Relaxed structures from a DFT study of interstitial H near the interface of SiO2 on Si(001) under 1.5% biaxial compression

They can include metastable forms and reference structures, such as a clean host or a free molecule. Learned potentials proposed many of the starting structures, and made any amorphous part.

A periodic cell (H7O69Si133, charge -1), relaxed in r2SCAN:
209
Lattice="10.7253 0 0 0 10.7253 0 0.5164 0.1638 30.357" pbc="T T T"
O 2.775 8.062 0.132
O 8.189 2.662 0.23
Si 4.362 4.026 0.615
Si 1.625 6.978 0.595
Si 3.889 9.18 0.607
Si 1.265 1.306 0.719
Si 7.144 1.514 0.78
Si 9.3 3.729 0.813
Si 7.332 7.253 0.774
Si 9 8.955 0.77
Si 2.779 5.305 1.839
Si 2.799 0.047 1.962
Si 8.208 5.435 1.987
Si 0.102 8.079 1.987
Si 5.491 8.087 1.961
Si 5.601 2.719 2.076
Si 8.184 10.674 2.135
Si 10.761 2.592 2.201
Si 4.156 6.646 3.276
Si 4.167 1.362 3.361
Si 1.476 4.027 3.354
Si 6.894 4.094 3.43
Si 9.577 6.688 3.412
Si 1.452 9.43 3.363
Si 6.737 9.413 3.45
Si 9.491 1.247 3.561
Si 2.819 2.695 4.741
Si 2.82 8.025 4.667
Si 8.161 8.04 4.742
Si 5.45 0.038 4.817
Si 8.174 2.694 4.815
Si 0.171 5.352 4.787
Si 5.48 5.383 4.76
Si 0.16 10.678 4.861
Si 4.156 4.03 6.138
Si 1.512 6.718 6.123
Si 6.831 6.714 6.145
Si 4.115 9.363 6.122
Si 1.491 1.352 6.159
Si 6.817 1.368 6.178
Si 9.547 4.011 6.165
Si 9.497 9.347 6.175
Si 0.145 2.671 7.548
Si 5.486 2.704 7.538
Si 2.829 5.378 7.523
Si 8.181 5.354 7.508
Si 0.145 8.018 7.516
Si 5.482 8.057 7.515
Si 2.804 10.71 7.52
Si 8.172 10.732 7.531
Si 4.145 1.342 8.878
Si 9.515 1.336 8.929
Si 1.493 4.021 8.898
Si 6.851 4.026 8.911
Si 4.165 6.714 8.921
Si 9.541 6.671 8.884
Si 1.459 9.377 8.903
Si 6.815 9.401 8.901
Si 8.185 8.026 10.212
Si 2.835 2.681 10.269
Si 8.172 2.684 10.312
Si 10.864 5.328 10.277
Si 5.521 5.368 10.284
Si 2.808 8.057 10.295
Si 10.859 10.71 10.294
Si 5.473 10.763 10.269
Si 1.499 1.341 11.642
Si 1.477 6.667 11.647
Si 6.894 6.702 11.637
Si 9.478 9.351 11.618
Si 6.781 1.37 11.684
Si 4.189 4.011 11.655
Si 9.54 4.007 11.696
Si 4.142 9.441 11.659
Si 5.561 8.102 12.93
Si 10.889 2.635 13.038
Si 2.864 5.348 13.017
Si 10.784 7.963 12.971
Si 8.096 10.671 12.969
Si 5.485 2.728 13.134
Si 8.206 5.365 13.071
Si 2.812 10.775 13.085
Si 9.465 1.237 14.289
Si 4.284 6.755 14.275
Si 1.398 9.314 14.263
Si 1.539 3.985 14.392
Si 6.821 9.361 14.445
Si 4.149 1.386 14.549
Si 6.874 4.082 14.514
Si 9.509 6.697 14.501
Si 2.856 8.06 15.524
Si 8.255 2.618 15.733
Si 10.722 10.522 15.669
Si 10.951 5.338 15.752
Si 5.682 5.675 15.81
Si 3.006 2.934 15.939
Si 8.182 8.083 15.881
Si 5.508 10.718 15.855
O 1.061 0.895 16.274
Si 1.795 6.601 16.948
Si 9.953 3.637 16.972
Si 3.885 9.485 17.03
Si 7.159 1.102 17.15
Si 4.123 4.605 17.052
Si 9.334 9.53 17.311
Si 0.805 2.003 17.431
Si 6.756 7.043 17.433
O 2.328 2.58 17.451
O 2.955 5.626 17.596
H 2.923 10.43 17.653
O 8.236 10.723 17.692
O 1.079 7.637 17.954
O 4.875 3.975 18.349
H 9.546 4.003 18.335
O 6.571 1.931 18.429
Si 5.215 8.42 18.576
O 10.987 1.225 18.74
O 9.797 8.794 18.656
O 9.331 6.352 18.975
Si 6.159 3.349 19.088
O 7.412 4.369 19.094
Si 10.713 7.295 19.203
Si 7.826 5.946 19.284
O 5.807 9.704 19.444
H 0.758 6.047 19.548
O 4.63 7.391 19.73
Si 10.689 1.241 20.323
O 5.705 3.096 20.605
O 9.102 1.172 20.699
O 10.999 7.978 20.696
O 0.56 2.617 20.892
O 7.6 6.239 20.893
Si 5.478 10.262 20.933
O 0.671 10.657 20.95
O 4.476 0.8 20.989
O 3.135 3.013 21.281
Si 4.437 7.526 21.338
Si 4.577 2.343 21.47
Si 10.767 9.289 21.559
O 6.848 10.75 21.613
O 2.929 7.118 21.722
Si 8.421 0.215 21.825
O 4.77 9.057 21.757
O 9.168 9.514 21.799
Si 1.646 3.288 21.861
O 1.383 4.892 21.856
O 5.412 6.557 22.183
Si 6.923 6.019 22.344
Si 2.225 6.007 22.649
O 6.916 4.467 22.836
O 5.096 2.492 23.005
O 0.744 9.133 23.012
O 8.623 0.874 23.29
O 1.432 2.623 23.322
O 3.39 5.177 23.418
O 7.629 6.865 23.544
Si 6.123 3.449 23.818
O 1.345 6.699 23.806
H 1.89 3.005 24.076
Si 0.647 8.091 24.222
O 9.85 7.757 24.579
Si 7.973 1.144 24.729
O 7.122 2.513 24.673
O 5.304 4.321 24.916
Si 3.858 5.025 24.938
Si 8.437 7.109 24.918
O 7.03 10.617 25.184
O 1.344 8.728 25.516
O 2.734 4.06 25.612
O 8.616 5.699 25.721
O 3.944 6.454 25.671
O 9.182 1.345 25.788
O 7.723 8.156 25.933
O 5.242 8.755 26.061
Si 6.729 9.397 26.206
H 2.854 10.571 26.351
O 0.728 2.604 26.474
Si 4.389 7.558 26.76
Si 2.085 9.397 26.772
Si 9.951 2.172 26.928
Si 2.01 3.471 26.922
O 9.149 3.544 27.243
Si 8.819 5.131 27.22
O 3.081 8.261 27.396
O 3.055 2.506 27.687
O 5.172 4.106 27.724
O 6.874 9.991 27.719
O 1.633 4.703 27.892
O 10.038 5.952 27.937
O 5.248 6.78 27.9
O 0.996 9.845 27.878
O 5.357 1.409 28.018
O 7.47 5.357 28.071
O 10.081 1.194 28.217
Si 4.514 2.747 28.328
Si 5.903 5.394 28.411
Si 6.096 0.188 28.794
Si 0.562 5.448 28.841
Si 10.787 10.636 28.918
O 9.712 9.599 29.549
O 1.332 6.642 29.608
O 5.016 10.006 29.594
H 7.578 7.182 29.696
O 7.124 0.859 29.833
O 4.404 3.006 29.924
O 10.717 4.379 29.903
O 5.698 5.269 30.024
H 2.297 2.449 30.118
O 0.911 0.389 30.204

A periodic cell (H7O69Si133, charge -1), relaxed in r2SCAN:
209
Lattice="10.7253 0 0 0 10.7253 0 0.5164 0.1638 30.357" pbc="T T T"
O 2.775 8.071 0.13
O 8.193 2.673 0.223
Si 4.359 4.029 0.619
Si 1.625 6.989 0.595
Si 3.89 9.186 0.613
Si 1.277 1.315 0.721
Si 7.151 1.525 0.78
Si 9.303 3.74 0.81
Si 7.335 7.269 0.777
Si 9.011 8.964 0.774
Si 2.776 5.313 1.839
Si 2.808 0.06 1.966
Si 8.213 5.448 1.984
Si 0.109 8.092 1.995
Si 5.493 8.098 1.966
Si 5.609 2.733 2.077
Si 8.191 10.687 2.135
Si 10.761 2.598 2.196
Si 4.154 6.658 3.278
Si 4.174 1.378 3.36
Si 1.473 4.038 3.352
Si 6.899 4.112 3.43
Si 9.579 6.703 3.412
Si 1.457 9.448 3.368
Si 6.739 9.43 3.449
Si 9.492 1.263 3.564
Si 2.824 2.712 4.737
Si 2.822 8.043 4.672
Si 8.165 8.058 4.74
Si 5.456 0.057 4.817
Si 8.176 2.715 4.817
Si 0.173 5.368 4.786
Si 5.484 5.402 4.761
Si 0.166 10.701 4.864
Si 4.157 4.049 6.134
Si 1.509 6.736 6.125
Si 6.835 6.736 6.145
Si 4.12 9.385 6.124
Si 1.499 1.377 6.161
Si 6.819 1.389 6.178
Si 9.548 4.034 6.166
Si 9.499 9.369 6.17
Si 0.154 2.703 7.546
Si 5.487 2.728 7.536
Si 2.832 5.397 7.518
Si 8.186 5.38 7.511
Si 0.141 8.042 7.517
Si 5.489 8.083 7.515
Si 2.81 10.735 7.523
Si 8.177 10.756 7.527
Si 4.148 1.372 8.883
Si 9.525 1.363 8.915
Si 1.493 4.058 8.905
Si 6.852 4.052 8.907
Si 4.168 6.735 8.91
Si 9.536 6.704 8.894
Si 1.461 9.4 8.899
Si 6.822 9.429 8.901
Si 8.178 8.056 10.23
Si 5.485 0.068 10.268
Si 2.831 2.711 10.272
Si 8.189 2.714 10.294
Si 5.521 5.396 10.279
Si 10.877 5.383 10.287
Si 2.812 8.075 10.283
Si 10.86 10.739 10.284
Si 1.496 1.361 11.64
Si 4.182 4.053 11.649
Si 9.49 9.384 11.621
Si 4.145 9.457 11.637
Si 6.81 1.399 11.669
Si 9.546 4.05 11.673
Si 1.491 6.719 11.678
Si 6.87 6.735 11.651
Si 10.892 2.684 13.015
Si 2.87 5.383 13.044
Si 10.816 8.049 13.007
Si 5.519 8.124 12.958
Si 8.116 10.702 12.973
Si 5.505 2.765 13.086
Si 8.21 5.402 13.052
Si 2.821 10.774 13.06
Si 9.469 1.31 14.27
Si 1.406 9.406 14.35
Si 1.55 3.991 14.392
Si 4.231 6.817 14.355
Si 6.811 9.392 14.434
Si 4.186 1.384 14.456
Si 6.86 4.129 14.476
Si 9.531 6.733 14.47
Si 8.237 2.68 15.685
Si 10.912 5.324 15.725
Si 2.779 8.089 15.671
Si 10.8 10.757 15.717
Si 5.704 5.712 15.81
Si 8.193 8.109 15.845
Si 5.501 10.758 15.838
Si 3.054 2.87 15.855
O 1.026 1.106 16.438
Si 9.947 3.619 16.94
Si 4.16 4.544 16.978
Si 1.748 6.482 17.017
Si 7.145 1.173 17.108
Si 3.932 9.52 17.079
Si 9.32 9.665 17.152
O 2.591 2.483 17.39
O 2.957 5.517 17.535
Si 6.835 7.033 17.454
O 8.196 10.758 17.645
Si 0.954 2.243 17.761
H 3.001 10.449 17.774
H 9.366 4.131 18.182
O 4.947 4.01 18.297
O 6.608 1.955 18.439
O 1.087 7.14 18.353
O 9.821 8.874 18.507
Si 5.264 8.389 18.588
O 10.95 1.111 18.782
H 1.089 3.301 18.849
Si 6.156 3.351 19.108
O 7.416 4.367 19.244
O 9.446 6.296 19.161
Si 10.485 7.54 19.161
Si 7.87 5.928 19.355
O 5.886 9.611 19.521
O 4.59 7.348 19.689
Si 10.631 1.107 20.348
O 5.603 3.071 20.587
O 9.034 0.964 20.695
O 10.926 7.885 20.679
O 7.621 6.306 20.943
O 4.515 0.715 21.008
Si 5.48 10.154 20.997
O 0.638 10.518 20.978
O 0.418 2.43 21.1
O 3.05 2.824 21.326
Si 4.374 7.439 21.295
Si 4.541 2.262 21.477
Si 10.76 9.178 21.628
O 2.87 6.998 21.675
O 1.366 4.774 21.815
O 4.684 8.962 21.759
O 6.826 10.571 21.77
Si 1.579 3.155 21.923
O 9.166 9.368 21.896
Si 8.405 10.797 21.891
O 5.354 6.459 22.119
Si 6.877 5.994 22.349
Si 2.213 5.874 22.627
O 6.917 4.428 22.789
O 5.1 2.443 22.997
O 0.8 8.963 23.03
O 8.674 0.789 23.315
O 1.417 2.62 23.443
O 3.398 5.072 23.389
O 7.477 6.835 23.607
Si 6.138 3.407 23.786
O 1.349 6.542 23.815
H 1.947 3.021 24.139
Si 0.624 7.917 24.235
O 9.804 7.591 24.456
O 7.162 2.488 24.624
Si 8.008 1.12 24.735
O 5.332 4.283 24.892
Si 3.887 4.99 24.914
Si 8.382 7.055 24.925
O 7.05 10.614 25.21
O 2.768 4.057 25.635
O 3.988 6.445 25.599
O 1.222 8.532 25.585
O 8.552 5.657 25.744
O 9.211 1.341 25.793
O 7.784 8.165 25.948
O 5.285 8.732 26.042
Si 6.761 9.386 26.221
H 2.759 10.457 26.166
O 0.741 2.626 26.495
Si 4.418 7.533 26.715
Si 2.046 9.308 26.731
Si 9.972 2.167 26.94
Si 2.033 3.475 26.943
Si 8.815 5.106 27.241
O 9.144 3.521 27.265
O 3.104 8.228 27.347
O 3.069 2.496 27.699
O 5.198 4.086 27.723
O 6.887 9.969 27.737
O 1.669 4.713 27.912
O 10.057 5.935 27.908
O 5.267 6.752 27.858
O 1.032 9.825 27.876
O 5.37 1.393 28.014
O 7.49 5.339 28.125
O 10.112 1.176 28.216
Si 4.532 2.732 28.333
Si 5.913 5.379 28.415
Si 6.108 0.179 28.802
Si 0.574 5.455 28.839
Si 10.823 10.622 28.917
O 1.323 6.661 29.607
O 9.743 9.592 29.551
O 5.023 10.006 29.599
H 7.573 7.203 29.699
O 7.134 0.86 29.837
O 4.426 2.997 29.928
O 10.719 4.389 29.897
O 5.673 5.284 30.022
H 2.304 2.471 30.13
O 0.953 0.384 30.193

A periodic cell (H7O69Si133, charge +1), relaxed in r2SCAN:
209
Lattice="10.7253 0 0 0 10.7253 0 0.5164 0.1638 30.357" pbc="T T T"
O 2.783 8.068 0.131
O 8.194 2.677 0.218
Si 4.361 4.039 0.605
Si 1.633 6.988 0.59
Si 3.894 9.185 0.605
Si 1.279 1.295 0.706
Si 7.149 1.531 0.769
Si 9.312 3.735 0.798
Si 7.336 7.26 0.762
Si 9.003 8.964 0.76
Si 2.781 5.314 1.835
Si 2.811 0.053 1.96
Si 8.217 5.443 1.97
Si 0.106 8.091 1.978
Si 5.497 8.09 1.953
Si 5.605 2.734 2.065
Si 8.185 10.685 2.124
Si 0.04 2.586 2.182
Si 4.176 1.37 3.347
Si 1.476 4.027 3.337
Si 4.158 6.653 3.27
Si 6.9 4.108 3.416
Si 9.582 6.697 3.397
Si 1.456 9.441 3.356
Si 6.739 9.42 3.437
Si 9.493 1.256 3.551
Si 2.821 2.697 4.721
Si 2.821 8.033 4.659
Si 8.164 8.047 4.724
Si 5.453 0.045 4.803
Si 8.175 2.706 4.802
Si 0.171 5.356 4.768
Si 5.484 5.393 4.751
Si 0.163 10.691 4.852
Si 1.495 1.366 6.15
Si 4.156 4.029 6.114
Si 1.508 6.721 6.108
Si 6.836 6.726 6.134
Si 4.118 9.372 6.111
Si 6.818 1.376 6.159
Si 9.546 4.024 6.152
Si 9.497 9.356 6.153
Si 0.147 2.69 7.536
Si 5.486 2.711 7.517
Si 2.826 5.37 7.493
Si 8.185 5.369 7.5
Si 0.137 8.025 7.496
Si 5.487 8.069 7.503
Si 2.806 10.718 7.507
Si 8.171 10.738 7.506
Si 9.514 1.342 8.897
Si 4.147 1.352 8.862
Si 1.483 4.047 8.897
Si 6.848 4.034 8.888
Si 4.166 6.698 8.878
Si 9.534 6.696 8.883
Si 1.456 9.377 8.879
Si 6.824 9.414 8.889
Si 2.827 2.69 10.247
Si 2.8 8.022 10.238
Si 8.177 8.042 10.224
Si 8.178 2.692 10.275
Si 5.521 5.377 10.263
Si 10.869 5.377 10.286
Si 10.843 10.708 10.262
Si 5.481 10.775 10.252
Si 1.485 1.335 11.597
Si 4.176 4.028 11.625
Si 6.871 6.714 11.639
Si 4.15 9.378 11.569
Si 9.486 9.365 11.629
Si 6.801 1.384 11.66
Si 9.522 4.039 11.653
Si 1.483 6.712 11.685
Si 5.519 8.094 12.946
Si 2.791 10.667 12.946
Si 10.882 2.667 12.967
Si 2.89 5.372 13.026
Si 10.808 8.036 13.04
Si 8.105 10.691 12.97
Si 5.489 2.752 13.078
Si 8.187 5.378 13.056
Si 9.451 1.337 14.245
Si 4.188 1.205 14.298
Si 1.508 4.01 14.348
Si 4.237 6.795 14.362
Si 1.436 9.386 14.374
Si 6.806 9.365 14.427
Si 6.81 4.146 14.5
Si 9.517 6.695 14.488
Si 2.934 2.612 15.595
Si 8.185 2.683 15.675
Si 2.793 8.039 15.692
Si 10.74 10.734 15.657
Si 10.926 5.306 15.768
Si 8.163 8.069 15.848
Si 5.479 10.72 15.825
Si 5.702 5.755 15.878
O 4.079 3.247 16.553
Si 9.895 3.602 16.953
Si 7.088 1.19 17.082
O 2.118 1.972 17.076
Si 1.766 6.45 17.065
Si 3.942 9.472 17.089
Si 9.247 9.652 17.098
Si 0.408 1.647 17.202
Si 4.319 4.679 17.295
Si 6.864 7.053 17.514
O 2.881 5.371 17.616
O 8.175 10.794 17.619
H 2.972 10.374 17.775
H 2.631 2.2 17.869
O 6.536 2.063 18.347
H 9.631 3.918 18.365
O 1.134 7.178 18.368
O 9.864 8.924 18.433
Si 5.305 8.441 18.633
O 10.923 1.099 18.701
O 5.046 4.283 18.68
Si 6.301 3.406 19.216
O 7.615 4.355 19.235
O 9.511 6.356 19.159
Si 10.527 7.623 19.155
Si 7.951 5.947 19.401
O 5.886 9.726 19.492
O 4.643 7.422 19.742
Si 10.744 1.247 20.307
O 10.967 8.041 20.646
O 0.738 2.626 20.692
O 5.902 2.968 20.695
O 9.184 1.243 20.765
O 0.739 10.67 20.946
O 7.679 6.289 20.974
Si 5.552 10.261 20.996
O 4.515 0.774 21.051
O 3.277 3.045 21.175
Si 4.474 7.526 21.362
Si 4.673 2.321 21.516
Si 10.821 9.333 21.607
O 6.918 10.795 21.639
Si 1.769 3.32 21.724
O 1.497 4.925 21.67
O 2.95 7.175 21.742
O 4.882 9.031 21.805
O 9.23 9.576 21.813
Si 8.481 0.283 21.888
O 5.417 6.484 22.141
Si 6.936 6.016 22.404
Si 2.25 6.005 22.611
O 6.956 4.459 22.863
O 0.823 9.094 23.012
O 5.102 2.51 23.062
O 1.493 2.651 23.164
O 8.67 0.923 23.346
O 3.382 5.167 23.401
O 7.558 6.894 23.608
O 1.273 6.628 23.723
Si 6.144 3.468 23.87
H 1.896 3.008 23.963
Si 0.643 8.031 24.215
O 9.82 7.77 24.488
O 7.131 2.528 24.723
Si 7.983 1.158 24.787
O 5.316 4.378 24.918
Si 3.847 5.041 24.938
Si 8.434 7.128 24.951
O 7.038 10.617 25.175
O 1.337 8.603 25.528
O 2.735 4.053 25.584
O 3.902 6.483 25.645
O 8.645 5.716 25.728
O 9.178 1.336 25.852
O 7.771 8.187 25.975
O 5.269 8.739 26.027
Si 6.739 9.406 26.216
H 2.784 10.55 26.233
O 0.727 2.615 26.449
Si 4.391 7.57 26.743
Si 2.067 9.378 26.742
Si 2.008 3.48 26.907
Si 9.967 2.189 26.964
Si 8.828 5.147 27.236
O 9.163 3.562 27.259
O 3.106 8.302 27.391
O 3.047 2.518 27.678
O 5.168 4.11 27.713
O 6.864 10.008 27.719
O 0.975 9.846 27.833
O 1.628 4.725 27.858
O 5.243 6.778 27.871
O 5.346 1.417 28.013
O 10.036 5.976 27.954
O 7.465 5.368 28.06
O 10.126 1.229 28.259
Si 4.505 2.756 28.323
Si 5.899 5.398 28.4
Si 6.089 0.205 28.796
Si 0.573 5.461 28.835
Si 10.808 10.635 28.915
O 9.72 9.61 29.543
O 1.35 6.65 29.6
O 5.017 10.019 29.597
H 7.576 7.192 29.685
O 7.123 0.878 29.826
O 4.396 3.019 29.92
O 10.741 4.383 29.895
O 5.691 5.283 30.012
H 2.295 2.445 30.104
O 0.967 0.342 30.195

A periodic cell (H7O69Si133, charge +1), relaxed in r2SCAN:
209
Lattice="10.7253 0 0 0 10.7253 0 0.5164 0.1638 30.357" pbc="T T T"
O 2.777 8.066 0.133
O 8.185 2.678 0.22
Si 4.362 4.025 0.608
Si 1.626 6.985 0.588
Si 3.886 9.183 0.614
Si 1.283 1.295 0.704
Si 7.15 1.523 0.771
Si 9.303 3.737 0.799
Si 7.337 7.263 0.769
Si 9.009 8.96 0.774
Si 2.784 5.313 1.83
Si 2.815 0.06 1.965
Si 8.221 5.448 1.975
Si 0.114 8.094 1.988
Si 5.499 8.096 1.956
Si 5.613 2.732 2.07
Si 8.198 10.69 2.129
Si 0.044 2.593 2.175
Si 1.48 4.033 3.334
Si 4.163 6.657 3.267
Si 4.183 1.377 3.353
Si 6.909 4.113 3.417
Si 9.588 6.702 3.402
Si 1.466 9.449 3.361
Si 6.747 9.429 3.438
Si 9.506 1.266 3.553
Si 2.832 2.713 4.722
Si 5.501 5.407 4.746
Si 2.838 8.046 4.66
Si 8.177 8.061 4.725
Si 5.469 0.059 4.805
Si 8.193 2.722 4.803
Si 0.186 5.368 4.769
Si 0.183 10.71 4.855
Si 4.174 4.049 6.108
Si 1.524 6.737 6.105
Si 6.851 6.742 6.133
Si 4.137 9.388 6.113
Si 9.515 9.374 6.148
Si 1.517 1.384 6.158
Si 6.837 1.394 6.158
Si 9.565 4.041 6.154
Si 0.173 2.716 7.54
Si 5.503 2.732 7.51
Si 2.858 5.4 7.488
Si 8.206 5.392 7.498
Si 0.162 8.051 7.49
Si 5.512 8.093 7.505
Si 2.837 10.742 7.516
Si 8.2 10.764 7.5
Si 4.187 1.375 8.875
Si 9.537 1.37 8.896
Si 1.533 4.069 8.886
Si 6.859 4.061 8.877
Si 4.183 6.738 8.884
Si 9.56 6.724 8.873
Si 1.481 9.402 8.878
Si 6.857 9.442 8.882
Si 0.204 5.419 10.249
Si 8.211 8.079 10.218
Si 5.538 0.079 10.262
Si 2.866 2.715 10.257
Si 8.188 2.721 10.261
Si 5.536 5.406 10.254
Si 2.833 8.076 10.259
Si 10.879 10.743 10.257
Si 1.528 1.35 11.607
Si 4.208 4.063 11.636
Si 9.575 4.075 11.573
Si 6.886 6.753 11.61
Si 4.192 9.443 11.591
Si 9.524 9.408 11.623
Si 6.845 1.416 11.69
Si 1.513 6.749 11.685
Si 10.899 2.709 12.914
Si 8.286 5.444 12.949
Si 5.553 8.132 12.944
Si 2.908 5.407 13.031
Si 10.854 8.101 13.036
Si 8.179 10.731 13.002
Si 2.871 10.75 13.006
Si 5.533 2.8 13.095
Si 9.569 1.367 14.282
Si 1.496 4.027 14.306
Si 4.192 1.361 14.419
Si 6.997 4.169 14.375
Si 4.266 6.823 14.351
Si 9.517 6.776 14.437
Si 1.528 9.4 14.395
Si 6.832 9.42 14.413
Si 10.956 0.116 15.702
Si 2.62 2.514 15.72
Si 8.244 2.674 15.676
Si 10.886 5.356 15.681
Si 5.731 5.616 15.726
Si 2.832 8.019 15.757
Si 8.185 8.136 15.837
Si 5.489 10.746 15.824
O 4.755 4.378 16.216
O 1.33 1.425 16.454
Si 9.818 3.765 16.982
Si 7.111 1.182 17.078
Si 1.69 6.415 17.061
Si 3.936 9.536 17.115
Si 9.357 9.724 17.147
Si 3.631 3.974 17.299
Si 6.741 7.042 17.426
O 2.698 5.257 17.645
O 8.213 10.804 17.598
H 2.967 10.498 17.723
Si 0.64 2.268 17.817
H 9.276 4.215 18.267
O 6.545 1.965 18.384
O 0.991 7.092 18.359
H 1.824 2.788 18.532
O 9.83 8.916 18.486
O 4.49 3.602 18.613
Si 5.239 8.421 18.645
O 10.659 1.136 18.736
O 7.096 4.442 19.082
O 9.304 6.332 19.113
Si 5.984 3.259 19.169
Si 10.393 7.536 19.16
Si 7.717 5.948 19.337
O 5.881 9.618 19.585
O 4.563 7.35 19.703
Si 10.543 1.117 20.371
O 5.723 2.914 20.705
O 10.826 7.879 20.672
O 8.987 1.068 20.818
O 0.53 2.469 20.86
O 7.563 6.207 20.944
O 0.57 10.512 20.889
O 4.441 0.668 21.088
Si 5.451 10.138 21.074
O 3.101 2.864 21.318
Si 4.347 7.408 21.324
Si 4.548 2.214 21.569
Si 10.7 9.185 21.615
O 2.829 6.996 21.663
O 1.35 4.771 21.767
O 4.691 8.915 21.809
O 6.782 10.613 21.832
Si 1.6 3.163 21.859
O 9.116 9.417 21.884
Si 8.356 10.84 21.985
O 5.312 6.392 22.111
Si 6.834 5.936 22.38
Si 2.16 5.879 22.623
O 6.876 4.378 22.832
O 0.771 8.993 22.991
O 5.048 2.408 23.095
O 1.321 2.539 23.318
O 8.644 0.797 23.406
O 3.328 5.078 23.399
O 7.452 6.811 23.593
O 1.246 6.553 23.76
Si 6.093 3.392 23.865
H 1.762 2.9 24.094
Si 0.573 7.949 24.21
O 9.741 7.677 24.416
O 7.115 2.484 24.711
Si 7.954 1.111 24.829
O 5.276 4.311 24.914
Si 3.813 4.986 24.931
Si 8.356 7.062 24.917
O 6.988 10.596 25.233
O 1.207 8.547 25.544
O 2.703 4.018 25.608
O 3.893 6.441 25.614
O 8.593 5.666 25.717
O 9.151 1.315 25.888
O 7.721 8.139 25.944
O 5.225 8.713 26.052
Si 6.703 9.359 26.241
H 2.737 10.464 26.152
O 0.706 2.599 26.498
Si 4.346 7.525 26.732
Si 2.006 9.325 26.714
Si 1.998 3.455 26.944
Si 9.94 2.173 26.996
Si 8.807 5.13 27.233
O 9.129 3.544 27.281
O 3.038 8.237 27.356
O 3.05 2.492 27.697
O 5.18 4.079 27.716
O 6.855 9.943 27.75
O 0.966 9.852 27.827
O 1.64 4.709 27.89
O 10.038 5.957 27.919
O 5.195 6.741 27.868
O 5.359 1.391 28.01
O 7.455 5.384 28.069
O 10.101 1.217 28.292
Si 4.515 2.727 28.329
Si 5.886 5.38 28.4
Si 6.091 0.178 28.805
Si 0.562 5.46 28.831
Si 10.807 10.625 28.926
O 1.326 6.655 29.603
O 9.729 9.59 29.554
O 5.001 10.017 29.606
H 7.58 7.194 29.691
O 7.126 0.856 29.834
O 4.412 2.993 29.927
O 10.715 4.389 29.889
O 5.685 5.272 30.013
H 2.294 2.443 30.098
O 0.976 0.333 30.198
